Relaxed structures from a DFT study of Al(C2H5)2F adsorbed on Al/Co-terminated CoAl(110)

They can include metastable forms and reference structures, such as a clean host or a free molecule. Learned potentials proposed many of the starting structures, and made any amorphous part.

A slab (Al33C4Co32FH10), relaxed in rev-vdW-DF2 with the first 32 atoms held:
80
Lattice="9.8332 0 0 -3.2777 9.2708 0 0 0 25" pbc="T T F"
Al 0 0 6
Co 2.458 0 6
Al 4.917 0 6
Co 7.375 0 6
Co -0.819 2.318 6
Al 1.639 2.318 6
Co 4.097 2.318 6
Al 6.555 2.318 6
Al -1.639 4.635 6
Co 0.819 4.635 6
Al 3.278 4.635 6
Co 5.736 4.635 6
Co -2.458 6.953 6
Al 0 6.953 6
Co 2.458 6.953 6
Al 4.917 6.953 6
Co 0.819 1.159 8.007
Al 3.278 1.159 8.007
Co 5.736 1.159 8.007
Al 8.194 1.159 8.007
Al 0 3.477 8.007
Co 2.458 3.477 8.007
Al 4.917 3.477 8.007
Co 7.375 3.477 8.007
Co -0.819 5.794 8.007
Al 1.639 5.794 8.007
Co 4.097 5.794 8.007
Al 6.555 5.794 8.007
Al -1.639 8.112 8.007
Co 0.819 8.112 8.007
Al 3.278 8.112 8.007
Co 5.736 8.112 8.007
Co 7.351 0.011 10.007
Al 9.826 0.002 10.008
Al 1.628 2.321 9.999
Co 4.112 2.303 9.996
Al 6.554 2.321 10.035
Co 9.006 2.322 9.995
Al 3.281 4.634 10.004
Co 5.745 4.635 9.986
Al 8.193 4.632 9.995
Co 0.821 4.653 10.014
Co 2.447 6.948 10.022
Co -2.452 6.954 9.989
Al 4.926 6.956 10.001
Co -0.811 9.259 9.997
Al 0.018 6.969 10.063
Al 1.631 9.259 10.051
Co 0.795 1.173 11.93
Co 2.46 3.462 11.901
Co 7.388 3.517 11.937
Co -0.847 5.792 11.942
Co 4.115 5.803 11.908
Co 5.72 8.124 11.928
Co 5.711 1.163 12.017
Al 3.206 1.185 12.06
Al 8.2 1.168 12.099
Al 0.003 3.497 12.141
Al 4.907 3.513 12.075
Al -1.664 8.126 12.084
Al 3.298 8.068 12.085
Al 6.56 5.825 12.157
Co 0.85 8.208 12.162
Al 1.69 5.745 12.267
H 5.961 1.377 13.739
Al -0.236 6.471 14.052
C 1.667 8.602 14.056
F 1.41 5.731 14.233
H 2.54 7.974 14.328
C 5.267 0.776 14.438
H 4.368 1.385 14.61
H 0.905 8.276 14.794
H -2.745 8.086 15.149
H 5.887 0.824 15.354
H -1.342 9.066 15.587
C -1.017 6.9 15.813
C -1.902 8.155 15.857
H -1.612 6.014 16.102
H -0.203 6.968 16.555
H -2.33 8.322 16.858

A slab (Al33C4Co32FH10), relaxed in rev-vdW-DF2 with the first 32 atoms held:
80
Lattice="9.8332 0 0 -3.2777 9.2708 0 0 0 25" pbc="T T F"
Al 0 0 6
Co 2.458 0 6
Al 4.917 0 6
Co 7.375 0 6
Co -0.819 2.318 6
Al 1.639 2.318 6
Co 4.097 2.318 6
Al 6.555 2.318 6
Al -1.639 4.635 6
Co 0.819 4.635 6
Al 3.278 4.635 6
Co 5.736 4.635 6
Co -2.458 6.953 6
Al 0 6.953 6
Co 2.458 6.953 6
Al 4.917 6.953 6
Co 0.819 1.159 8.007
Al 3.278 1.159 8.007
Co 5.736 1.159 8.007
Al 8.194 1.159 8.007
Al 0 3.477 8.007
Co 2.458 3.477 8.007
Al 4.917 3.477 8.007
Co 7.375 3.477 8.007
Co -0.819 5.794 8.007
Al 1.639 5.794 8.007
Co 4.097 5.794 8.007
Al 6.555 5.794 8.007
Al -1.639 8.112 8.007
Co 0.819 8.112 8.007
Al 3.278 8.112 8.007
Co 5.736 8.112 8.007
Co 7.364 0.013 10.002
Al 1.634 2.313 9.997
Co 4.121 2.32 10.035
Co 9.011 2.318 9.985
Al -1.639 4.639 10.007
Co 0.815 4.635 9.993
Al 3.271 4.638 10.013
Co 5.728 4.622 10.017
Al -0.003 6.947 10.018
Co -2.455 6.952 9.997
Co 2.449 6.96 9.983
Al 4.924 6.952 9.993
Al -3.269 9.269 10.01
Co -0.809 9.266 9.993
Al 4.922 0.012 10.055
Al 6.545 2.307 10.061
Co 0.836 1.161 11.932
Co 2.417 3.459 11.908
Co 7.38 3.471 11.946
Co -0.826 5.779 11.947
Co 4.092 5.833 11.902
Co 0.802 8.088 11.939
Co 5.74 8.099 11.918
Al 3.263 1.168 12.079
Al 8.244 1.152 12.07
Al 1.638 5.778 12.13
Al 6.56 5.782 12.143
Al -1.649 8.105 12.144
Al 3.294 8.095 12.059
Co 5.764 1.114 12.207
Al -0.02 3.467 12.158
Al 4.84 3.543 12.259
Al 6.592 2.578 14.057
H 4.622 0.012 14.192
F 5.043 3.556 14.181
C 5.553 0.596 14.306
H 3.356 7.974 14.594
H 7.603 0.108 15.025
H 5.179 1.369 15.02
C 3.298 8.981 15.042
H -1.324 4.775 15.188
H 8.582 2.268 15.651
C 7.635 2.831 15.716
C 7.922 4.313 16
H 6.993 4.897 16.096
H 3.009 8.845 16.097
H 7.07 2.385 16.556
H -1.341 4.448 16.934

A slab (Al33C4Co32FH10), relaxed in rev-vdW-DF2 with the first 32 atoms held:
80
Lattice="9.8332 0 0 -3.2777 9.2708 0 0 0 25" pbc="T T F"
Al 0 0 6
Co 2.458 0 6
Al 4.917 0 6
Co 7.375 0 6
Co -0.819 2.318 6
Al 1.639 2.318 6
Co 4.097 2.318 6
Al 6.555 2.318 6
Al -1.639 4.635 6
Co 0.819 4.635 6
Al 3.278 4.635 6
Co 5.736 4.635 6
Co -2.458 6.953 6
Al 0 6.953 6
Co 2.458 6.953 6
Al 4.917 6.953 6
Co 0.819 1.159 8.007
Al 3.278 1.159 8.007
Co 5.736 1.159 8.007
Al 8.194 1.159 8.007
Al 0 3.477 8.007
Co 2.458 3.477 8.007
Al 4.917 3.477 8.007
Co 7.375 3.477 8.007
Co -0.819 5.794 8.007
Al 1.639 5.794 8.007
Co 4.097 5.794 8.007
Al 6.555 5.794 8.007
Al -1.639 8.112 8.007
Co 0.819 8.112 8.007
Al 3.278 8.112 8.007
Co 5.736 8.112 8.007
Co 2.45 0.008 9.993
Co -0.797 2.324 10.023
Co 4.092 2.318 9.984
Al 6.549 2.318 10.001
Co 0.813 4.618 10.017
Al 3.276 4.637 10
Co 5.728 4.638 9.991
Al 8.189 4.639 10.01
Al 0.009 6.947 9.998
Co 2.464 6.946 9.992
Al 4.916 6.951 10.038
Co 7.357 6.969 9.995
Al 1.646 9.267 10.004
Co 4.117 9.262 10.003
Al 0.008 0.015 10.054
Al 1.625 2.305 10.061
Co 5.745 1.148 11.925
Co 2.471 3.472 11.947
Co 7.342 3.478 11.915
Co -0.827 5.817 11.908
Co 4.075 5.757 11.941
Co 0.831 8.1 11.921
Co 5.749 8.129 12.014
Al 3.314 1.145 12.058
Al 8.164 1.21 12.058
Al 1.628 5.773 12.149
Al 6.555 5.778 12.098
Al -1.581 8.093 12.058
Al 3.259 8.097 12.093
Co 0.808 1.095 12.192
Al 4.902 3.454 12.156
Al -0.071 3.531 12.294
H 5.786 7.927 13.785
Al 1.789 2.667 14.043
C 0.639 0.408 14.176
F 0.185 3.494 14.249
C 5.966 8.817 14.486
H -1.742 9.099 14.462
H 8.315 0.13 14.557
H 0.583 1.193 14.965
H 4.656 1.695 15.043
H 6.084 8.267 15.44
H 3.537 0.479 15.67
C 3.897 1.51 15.821
C 2.755 2.535 15.76
H 3.153 3.55 15.945
H 2.023 2.348 16.566
H 4.417 1.532 16.793

A slab (Al33C4Co32FH10), relaxed in rev-vdW-DF2 with the first 32 atoms held:
80
Lattice="9.8332 0 0 -3.2777 9.2708 0 0 0 25" pbc="T T F"
Al 0 0 6
Co 2.458 0 6
Al 4.917 0 6
Co 7.375 0 6
Co -0.819 2.318 6
Al 1.639 2.318 6
Co 4.097 2.318 6
Al 6.555 2.318 6
Al -1.639 4.635 6
Co 0.819 4.635 6
Al 3.278 4.635 6
Co 5.736 4.635 6
Co -2.458 6.953 6
Al 0 6.953 6
Co 2.458 6.953 6
Al 4.917 6.953 6
Co 0.819 1.159 8.007
Al 3.278 1.159 8.007
Co 5.736 1.159 8.007
Al 8.194 1.159 8.007
Al 0 3.477 8.007
Co 2.458 3.477 8.007
Al 4.917 3.477 8.007
Co 7.375 3.477 8.007
Co -0.819 5.794 8.007
Al 1.639 5.794 8.007
Co 4.097 5.794 8.007
Al 6.555 5.794 8.007
Al -1.639 8.112 8.007
Co 0.819 8.112 8.007
Al 3.278 8.112 8.007
Co 5.736 8.112 8.007
Co 2.449 0.008 9.983
Co -0.809 2.313 9.993
Co 4.086 2.33 10.001
Al 6.564 2.316 10.009
Co 0.843 4.638 10.034
Co 5.733 4.636 9.986
Al 8.189 4.631 9.997
Co 2.451 6.939 10.019
Al -0.007 6.956 10.012
Al 4.915 6.956 10.009
Co 7.37 6.954 9.992
Al 1.646 9.269 9.993
Co 4.101 9.269 9.997
Al 6.552 9.265 10.02
Al 1.645 2.331 10.054
Al 3.267 4.625 10.063
Co 0.803 1.139 11.94
Co 5.742 1.145 11.918
Co 7.389 3.478 11.931
Co -0.861 5.779 11.906
Co 0.814 8.149 11.902
Co 5.729 8.097 11.947
Co 4.102 5.788 11.953
Al 3.297 1.141 12.058
Al 8.184 1.152 12.143
Al -0.016 3.489 12.076
Al 4.963 3.469 12.07
Al -1.641 8.097 12.13
Al 3.282 8.099 12.146
Co 2.483 3.428 12.206
Al 6.535 5.786 12.156
Al 1.561 5.859 12.259
Al 3.318 4.904 14.061
H 1.322 2.301 14.183
F 1.755 5.861 14.18
C 2.252 2.891 14.287
H 3.344 1.005 14.579
C 3.278 2.013 15.025
H 4.302 2.417 15.011
H 1.881 3.671 14.993
H 6.306 5.624 15.094
H 6.1 3.909 15.469
C 5.805 4.923 15.783
C 4.286 5.122 15.772
H 2.986 1.874 16.081
H 4.046 6.158 16.075
H 3.809 4.473 16.529
H 6.237 5.094 16.782

A slab (Al33C4Co32FH10), relaxed in rev-vdW-DF2 with the first 32 atoms held:
80
Lattice="9.8332 0 0 -3.2777 9.2708 0 0 0 25" pbc="T T F"
Al 0 0 6
Co 2.458 0 6
Al 4.917 0 6
Co 7.375 0 6
Co -0.819 2.318 6
Al 1.639 2.318 6
Co 4.097 2.318 6
Al 6.555 2.318 6
Al -1.639 4.635 6
Co 0.819 4.635 6
Al 3.278 4.635 6
Co 5.736 4.635 6
Co -2.458 6.953 6
Al 0 6.953 6
Co 2.458 6.953 6
Al 4.917 6.953 6
Co 0.819 1.159 8.007
Al 3.278 1.159 8.007
Co 5.736 1.159 8.007
Al 8.194 1.159 8.007
Al 0 3.477 8.007
Co 2.458 3.477 8.007
Al 4.917 3.477 8.007
Co 7.375 3.477 8.007
Co -0.819 5.794 8.007
Al 1.639 5.794 8.007
Co 4.097 5.794 8.007
Al 6.555 5.794 8.007
Al -1.639 8.112 8.007
Co 0.819 8.112 8.007
Al 3.278 8.112 8.007
Co 5.736 8.112 8.007
Co 7.365 0.004 9.993
Al 9.824 0.001 10.01
Al 1.632 2.319 9.992
Co 4.106 2.311 9.982
Al 6.559 2.324 10.017
Co 9.01 2.319 9.996
Al -1.638 4.632 10.008
Co 0.827 4.649 10.018
Al 3.285 4.633 10.012
Co 5.741 4.636 9.993
Co -2.455 6.953 9.986
Co 2.434 6.951 10.035
Al 4.922 6.958 9.997
Co -0.808 9.258 10.002
Al 0.01 6.963 10.063
Al 1.633 9.258 10.054
Co 0.816 1.172 11.918
Co 5.755 1.183 11.937
Co 2.464 3.439 11.901
Co 7.381 3.491 11.945
Co 4.138 5.812 11.907
Co 5.72 8.109 11.932
Co -0.825 5.8 11.95
Al 3.262 1.176 12.057
Al 8.205 1.165 12.143
Al -0.005 3.488 12.142
Al 4.918 3.493 12.129
Al -1.688 8.119 12.073
Al 3.293 8.103 12.078
Al 6.575 5.803 12.162
Co 0.793 8.158 12.207
Al 1.716 5.728 12.26
Al -0.034 6.697 14.059
F 1.519 5.721 14.179
H 1.955 9.24 14.197
C 1.009 8.681 14.306
H 3.229 1.322 14.554
C 3.28 0.325 15.025
H 1.357 7.907 15.033
H -1.028 9.206 15.024
H -1.447 5.404 15.639
C -1.049 6.432 15.731
H -1.939 7.084 15.754
H 3.579 0.488 16.074
H 0.651 5.912 17.018
C -0.234 6.566 17.026
H 0.122 7.596 17.181
H -0.829 6.297 17.913
